Relaxed crystal structures

ZnBeSi4O10 (P2), relaxed in r2SCAN:
{"group": "P2", "cell": {"a": 5.868, "b": 5.139, "c": 7.504, "beta": 113.96}, "sites": [["Be", "1c", 0.5, 0.22, 0], ["Zn", "1c", 0.5, 0.7205, 0], ["Si", "2e", 0.2985, -0.0172, 0.2872], ["Si", "2e", 0.9947, 0.4945, 0.2874], ["O", "2e", 0.424, 0.0106, 0.1326], ["O", "2e", 0.7171, 0.4291, 0.1293], ["O", "2e", 0.1817, 0.2596, 0.3033], ["O", "2e", 0.0863, 0.758, 0.2166], ["O", "1d", 0.5, 0.8966, 0.5], ["O", "1b", 0, 0.552, 0.5]]}

Zn2Si5O12 (P1), relaxed in r2SCAN:
{"group": "P1", "cell": {"a": 5.461, "b": 9.823, "c": 5.158, "alpha": 74.23, "beta": 88.4, "gamma": 73.52}, "sites": [["Zn", "1a", 0.754, 0.493, 0.254], ["Zn", "1a", 0.2437, 0.5137, 0.2428], ["Si", "1a", -0.0017, 0.0064, -0.0054], ["Si", "1a", 0.2332, 0.2154, 0.1619], ["Si", "1a", 0.5527, 0.2151, 0.6306], ["Si", "1a", 0.364, 0.7711, 0.7825], ["Si", "1a", 0.8685, 0.771, 0.4456], ["O", "1a", 0.0528, 0.11, 0.1681], ["O", "1a", 0.8403, 0.1085, 0.7158], ["O", "1a", 0.2665, 0.905, 0.9222], ["O", "1a", 0.8317, 0.905, 0.1712], ["O", "1a", 0.4022, 0.2167, 0.9021], ["O", "1a", 0.4168, 0.1506, 0.4351], ["O", "1a", 0.0695, 0.384, 0.1408], ["O", "1a", 0.5468, 0.3831, 0.4748], ["O", "1a", 0.1181, 0.7679, 0.6152], ["O", "1a", 0.6049, 0.7942, 0.6028], ["O", "1a", 0.4569, 0.615, 0.0122], ["O", "1a", 0.9304, 0.6148, 0.3732]]}

Zn2Si2O3(PO4)2 (C2), relaxed in r2SCAN:
{"group": "C2", "cell": {"a": 8.928, "b": 5.098, "c": 10.949, "beta": 103.19}, "sites": [["Zn", "4c", 0.8027, 0.518, 0.0994], ["P", "4c", 0.6558, 0.0181, 0.1799], ["Si", "4c", 0.8194, 0.0564, 0.4526], ["O", "4c", 0.7156, 0.1632, 0.0748], ["O", "4c", 0.6558, 0.7259, 0.1588], ["O", "4c", 0.501, 0.1164, 0.1937], ["O", "4c", 0.7788, 0.1011, 0.3015], ["O", "2b", 0, 0.1106, 0.5], ["O", "4c", 0.7766, 0.7612, 0.4834]]}

Zn2Si2O3(PO4)2 (P1), relaxed in r2SCAN:
{"group": "P1", "cell": {"a": 4.929, "b": 4.873, "c": 10.74, "alpha": 89.83, "beta": 77.73, "gamma": 119.64}, "sites": [["Zn", "1a", 0.333, 0.667, 0], ["Zn", "1a", 0.6676, 0.3343, 0.0008], ["P", "1a", 0.9035, 0.9529, 0.1576], ["P", "1a", 0.0972, 0.0494, 0.8432], ["Si", "1a", 0.7015, 0.7428, 0.4518], ["Si", "1a", 0.3006, 0.0418, 0.5491], ["O", "1a", 0.2281, 0.2639, 0.1139], ["O", "1a", 0.7737, 0.7364, 0.8852], ["O", "1a", 0.6317, 0.9652, 0.1145], ["O", "1a", 0.3687, 0.0343, 0.8854], ["O", "1a", 0.9282, 0.6627, 0.1174], ["O", "1a", 0.0702, 0.3365, 0.8862], ["O", "1a", 0.813, 0.9213, 0.308], ["O", "1a", 0.1901, 0.1076, 0.6928], ["O", "1a", 0.0007, 0.7727, 0.5007], ["O", "1a", 0.5514, 0.9199, 0.5445], ["O", "1a", 0.4507, 0.37, 0.4562]]}

Zn2Si2O3(PO4)2 (C2), relaxed in r2SCAN:
{"group": "C2", "cell": {"a": 8.941, "b": 5.107, "c": 10.678, "beta": 88.34}, "sites": [["Zn", "4c", 0.7715, 0.518, 0.0991], ["P", "4c", 0.5999, 0.0185, 0.1798], ["Si", "4c", 0.6693, 0.0613, 0.4529], ["O", "4c", 0.6933, 0.1629, 0.0751], ["O", "4c", 0.6075, 0.7266, 0.1596], ["O", "4c", 0.4407, 0.1153, 0.1922], ["O", "4c", 0.6827, 0.1036, 0.3019], ["O", "2b", 0, 0.6132, 0.5], ["O", "4c", 0.7182, 0.767, 0.486]]}

Li2ZnAl2O5 (P21), relaxed in r2SCAN:
{"group": "P2_1", "cell": {"a": 5.294, "b": 4.989, "c": 8.294, "beta": 108.54}, "sites": [["Zn", "2a", 0.1718, 0, -0.0023], ["Al", "2a", 0.7754, 0.0098, 0.205], ["Al", "2a", 0.3695, -0.0003, 0.4023], ["Li", "2a", 0.5601, -0.0072, 0.7958], ["Li", "2a", 0.9679, -0.0047, 0.5987], ["O", "2a", 0.1778, 0.3949, 0.9852], ["O", "2a", 0.7746, 0.3593, 0.2026], ["O", "2a", 0.395, 0.3523, 0.4202], ["O", "2a", 0.5407, 0.4016, 0.7807], ["O", "2a", 0.9574, 0.397, 0.619]]}

Li2ZnAl2O5 (P21), relaxed in r2SCAN:
{"group": "P2_1", "cell": {"a": 5.449, "b": 4.925, "c": 8.194, "beta": 108.97}, "sites": [["Zn", "2a", 0.8729, 0, 0.8877], ["Al", "2a", 0.4693, 0.002, 0.104], ["Al", "2a", 0.6608, 0.0033, 0.4958], ["Li", "2a", 0.0673, 0.0008, 0.3086], ["Li", "2a", 0.2588, -0.001, 0.6922], ["O", "2a", 0.8429, 0.3999, 0.9032], ["O", "2a", 0.4612, 0.362, 0.0768], ["O", "2a", 0.0835, 0.3952, 0.3252], ["O", "2a", 0.6339, 0.3616, 0.4963], ["O", "2a", 0.2961, 0.4053, 0.7023]]}

Li2ZnAl2O5 (P21), relaxed in PBEsol:
{"group": "P2_1", "cell": {"a": 5.301, "b": 4.995, "c": 8.301, "beta": 108.53}, "sites": [["Zn", "2a", 0.1717, 0, 0.9978], ["Al", "2a", 0.7753, 0.0099, 0.2044], ["Al", "2a", 0.3691, 1.0004, 0.4021], ["Li", "2a", 0.5607, 0.9932, 0.7961], ["Li", "2a", 0.968, 0.996, 0.5989], ["O", "2a", 0.1773, 0.3941, 0.9861], ["O", "2a", 0.7741, 0.3606, 0.2022], ["O", "2a", 0.3942, 0.3541, 0.4196], ["O", "2a", 0.5416, 0.4008, 0.7814], ["O", "2a", 0.9581, 0.3968, 0.6183]]}

Li2ZnAl2O5 (Cc), relaxed in PBEsol:
{"group": "Cc", "cell": {"a": 15.511, "b": 5.455, "c": 4.935, "beta": 89.89}, "sites": [["Zn", "4a", 0, 0.1733, 0], ["Al", "4a", 0.1092, 0.6684, 0.0031], ["Al", "4a", 0.3053, 0.6625, 0.003], ["Li", "4a", 0.21, 0.1629, -0.0003], ["Li", "4a", 0.403, 0.1621, -0.001], ["O", "4a", 0.0172, 0.1711, 0.3973], ["O", "4a", 0.105, 0.6359, 0.3647], ["O", "4a", 0.2066, 0.1887, 0.4073], ["O", "4a", 0.3045, 0.6377, 0.3625], ["O", "4a", 0.3957, 0.175, 0.391]]}

Li2ZnAl2O5 (P21), relaxed in PBEsol:
{"group": "P2_1", "cell": {"a": 5.437, "b": 4.941, "c": 8.214, "beta": 109.17}, "sites": [["Li", "2a", 0.8719, 0, 0.8987], ["Al", "2a", 0.457, 0.0029, 0.0958], ["Al", "2a", 0.667, 0.0053, 0.4976], ["Zn", "2a", 0.0616, 0.0098, 0.2915], ["Li", "2a", 0.2725, 0.9976, 0.7065], ["O", "2a", 0.8443, 0.3913, 0.8995], ["O", "2a", 0.4692, 0.3603, 0.0799], ["O", "2a", 0.0775, 0.3995, 0.3252], ["O", "2a", 0.636, 0.3662, 0.4988], ["O", "2a", 0.2932, 0.4095, 0.7031]]}
